Relaxed structures from a DFT study of these cases:
- the reaction O-H* + SiMe3(OMe) → O-SiMe3* + MeOH (SiMe3(OMe) = methoxytrimethylsilane) on amorphous Al2O3 with 7.2 OH per nm²
- the reaction SiMe3(OMe) → SiMe3* + OMe* (SiMe3(OMe) = methoxytrimethylsilane) on amorphous Al2O3 with 7.2 OH per nm²
- methoxytrimethylsilane adsorbed on amorphous Al2O3 with 7.2 OH per nm²

They can include metastable forms and reference structures, such as a clean host or a free molecule. Learned potentials proposed many of the starting structures, and made any amorphous part.

A slab (Al36C3H22O61Si), relaxed in r2SCAN+rVV10 with the first 52 atoms held:
123
Lattice="10.3634 0 0 -0.0736 10.699 0 0 0 32.5" pbc="T T F"
H 0.559 4.656 6
H 9.607 0.713 6.198
H 5.632 10.403 6.731
O 0.467 5.129 6.828
O 9.748 10.666 6.761
H 9.216 6.821 7.071
O 5.081 10.394 7.52
H 5.85 3.325 7.611
H 1.074 0.032 7.696
O 8.667 6.339 7.703
O 9.895 2.857 7.856
O 7.309 9.059 7.923
O 7.394 1.112 8.008
O 5.21 2.731 8.013
O 2.407 3.369 8.13
Al 9.449 4.684 8.081
Al 1.776 5.05 8.104
O 2.843 6.349 8.106
Al 8.641 10.293 8.097
O 1.708 0.529 8.281
Al 1.059 2.227 8.485
Al 5.694 1.061 8.626
O 7.882 4.029 8.639
O 9.609 8.793 8.656
Al 8.473 2.212 8.85
Al 5.698 9.097 8.78
Al 8.071 7.672 8.858
O 3.776 9.044 9.201
Al 3.864 3.176 9.336
O 0.419 4.942 9.326
O 9.387 0.712 9.424
Al 3.141 7.388 9.432
O 4.031 1.361 9.509
O 6.329 7.542 9.528
Al 2.936 10.63 9.5
O 5.972 10.427 9.972
Al 6.879 4.149 10.114
O 0.801 2.328 10.245
O 5.134 4.168 10.174
Al 10.305 8.272 10.16
O 1.593 7.613 10.329
O 9.011 7.104 10.36
O 7.605 2.534 10.503
O 2.728 4.054 10.619
Al 0.226 0.58 10.739
O 4.096 6.629 10.674
Al 0.954 4.024 10.782
O 1.936 10.629 10.955
O 7.274 5.504 11.122
Al 5.875 6.843 11.183
O 9.971 9.604 11.252
Al 4.009 4.947 11.604
Al 5.891 10.112 11.643
Al 8.891 5.942 11.703
O 10.053 4.549 11.953
Al 8.007 1.816 12.088
Al 1.976 7.265 12.082
O 9.739 1.335 12.199
O 6.382 8.44 12.2
O 4.378 10.511 12.49
O 6.886 0.549 12.575
O 2.478 5.649 12.562
O 5.233 5.974 12.624
O 0.251 7.42 12.653
Al 2.539 10.386 12.69
O 4.503 3.574 12.775
Al 10.078 9.12 12.9
O 2.717 8.524 13.072
O 7.613 3.12 13.176
O 2.287 1.425 13.303
O 8.613 5.938 13.519
O 0.862 10.221 13.541
Al 0.379 1.203 13.701
Al 3.471 2.582 13.812
Al 5.999 3.308 13.793
Al 9.698 4.371 13.801
Al 7.063 8.489 13.892
Al 5.303 0.217 14.038
O 8.816 8.597 13.989
Al 2.277 5.351 14.301
Al 5.133 6.128 14.33
O 0.298 2.908 14.353
O 5.029 1.894 14.482
O 0.562 5.529 14.504
Al 9.942 7.047 14.469
H 1.257 3.243 14.663
O 2.602 3.728 14.789
O 6.506 7.116 14.818
O 6.57 9.966 14.774
O 9.342 0.921 14.869
O 6.043 4.696 14.923
O 3.494 6.561 14.884
Al 2.834 8.326 14.943
O 3.83 10 14.9
Al 7.64 5.612 15.084
O 0.964 8.044 15.19
O 8.676 4.139 15.322
Al 8.015 0.035 15.629
Al 9.115 2.493 15.795
H 3.834 10.092 15.869
O 8.906 6.66 15.993
H 0.762 8.523 16.005
O 7.435 1.701 16.124
O 3.011 8.619 16.695
H 6.871 1.895 16.874
H 0.764 4.548 16.881
O 8.352 9.771 16.973
O 9.957 2.27 17.277
H 1.482 6.105 17.263
H 3.038 7.893 17.316
C 0.696 5.4 17.553
Si 9.414 6.288 17.551
H 8.965 10.175 17.591
H 10.3 2.976 17.819
H 7.867 4.323 17.821
C 8.036 5.281 18.316
H 7.101 5.849 18.308
H 0.088 8.452 18.262
H 0.93 5.073 18.572
C 9.695 7.764 18.648
H 8.779 8.323 18.829
H 8.264 5.067 19.363
H 10.071 7.385 19.604

A slab (Al36C3H22O61Si), relaxed in r2SCAN+rVV10 with the first 52 atoms held:
123
Lattice="10.3634 0 0 -0.0736 10.699 0 0 0 32.5" pbc="T T F"
H 0.559 4.656 6
H 9.607 0.713 6.198
H 5.632 10.403 6.731
O 0.467 5.129 6.828
O 9.748 10.666 6.761
H 9.216 6.821 7.071
O 5.081 10.394 7.52
H 5.85 3.325 7.611
H 1.074 0.032 7.696
O 8.667 6.339 7.703
O 9.895 2.857 7.856
O 7.309 9.059 7.923
O 7.394 1.112 8.008
O 5.21 2.731 8.013
O 2.407 3.369 8.13
Al 9.449 4.684 8.081
Al 1.776 5.05 8.104
O 2.843 6.349 8.106
Al 8.641 10.293 8.097
O 1.708 0.529 8.281
Al 1.059 2.227 8.485
Al 5.694 1.061 8.626
O 7.882 4.029 8.639
O 9.609 8.793 8.656
Al 8.473 2.212 8.85
Al 5.698 9.097 8.78
Al 8.071 7.672 8.858
O 3.776 9.044 9.201
Al 3.864 3.176 9.336
O 0.419 4.942 9.326
O 9.387 0.712 9.424
Al 3.141 7.388 9.432
O 4.031 1.361 9.509
O 6.329 7.542 9.528
Al 2.936 10.63 9.5
O 5.972 10.427 9.972
Al 6.879 4.149 10.114
O 0.801 2.328 10.245
O 5.134 4.168 10.174
Al 10.305 8.272 10.16
O 1.593 7.613 10.329
O 9.011 7.104 10.36
O 7.605 2.534 10.503
O 2.728 4.054 10.619
Al 0.226 0.58 10.739
O 4.096 6.629 10.674
Al 0.954 4.024 10.782
O 1.936 10.629 10.955
O 7.274 5.504 11.122
Al 5.875 6.843 11.183
O 9.971 9.604 11.252
Al 4.009 4.947 11.604
Al 5.883 10.111 11.64
Al 8.893 5.939 11.712
O 10.067 4.56 11.959
Al 7.998 1.816 12.091
Al 1.976 7.271 12.082
O 9.724 1.326 12.182
O 6.377 8.442 12.197
O 4.372 10.521 12.485
O 6.867 0.551 12.579
O 2.48 5.65 12.565
O 5.234 5.98 12.627
O 0.261 7.428 12.661
Al 2.537 10.389 12.688
O 4.484 3.605 12.807
Al 10.086 9.131 12.906
O 2.726 8.522 13.077
O 7.586 3.118 13.169
O 2.286 1.44 13.276
O 8.626 5.939 13.529
O 0.873 10.239 13.53
Al 0.361 1.23 13.691
Al 3.489 2.547 13.78
Al 5.999 3.325 13.812
Al 9.729 4.357 13.825
Al 7.069 8.497 13.882
Al 5.323 0.221 14.026
O 8.82 8.591 13.986
Al 2.273 5.39 14.297
Al 5.145 6.148 14.333
O 0.233 2.888 14.359
O 5.03 1.899 14.482
O 0.574 5.544 14.529
Al 9.94 7.052 14.479
O 9.349 0.855 14.849
H 1.612 3.333 14.832
O 2.577 3.709 14.798
O 6.52 7.128 14.823
O 6.571 9.967 14.771
O 6.032 4.71 14.935
O 3.497 6.558 14.888
Al 2.833 8.347 14.95
O 3.829 10.023 14.889
Al 7.651 5.604 15.096
O 0.958 8.067 15.199
O 8.668 4.144 15.331
Al 8.037 0.012 15.641
Al 9.208 2.487 15.723
H 3.825 10.132 15.857
O 8.901 6.672 16.021
H 0.718 8.603 15.966
O 7.517 1.668 16.178
O 3.05 8.637 16.686
H 7 1.901 16.949
H 8.26 8.781 16.921
O 8.455 9.718 16.932
H 0.787 4.483 17.059
O 10.083 2.455 17.215
H 1.477 6.129 17.158
H 2.884 7.955 17.336
C 0.74 5.438 17.578
Si 9.409 6.202 17.574
H 10.172 1.625 17.683
H 7.088 5.277 17.846
H 8.332 4.016 18.041
C 8.087 5.059 18.244
H 10.215 8.44 18.392
H 1.02 5.25 18.619
C 9.527 7.663 18.728
H 8.577 8.149 18.951
H 8.014 5.183 19.327
H 9.917 7.261 19.669
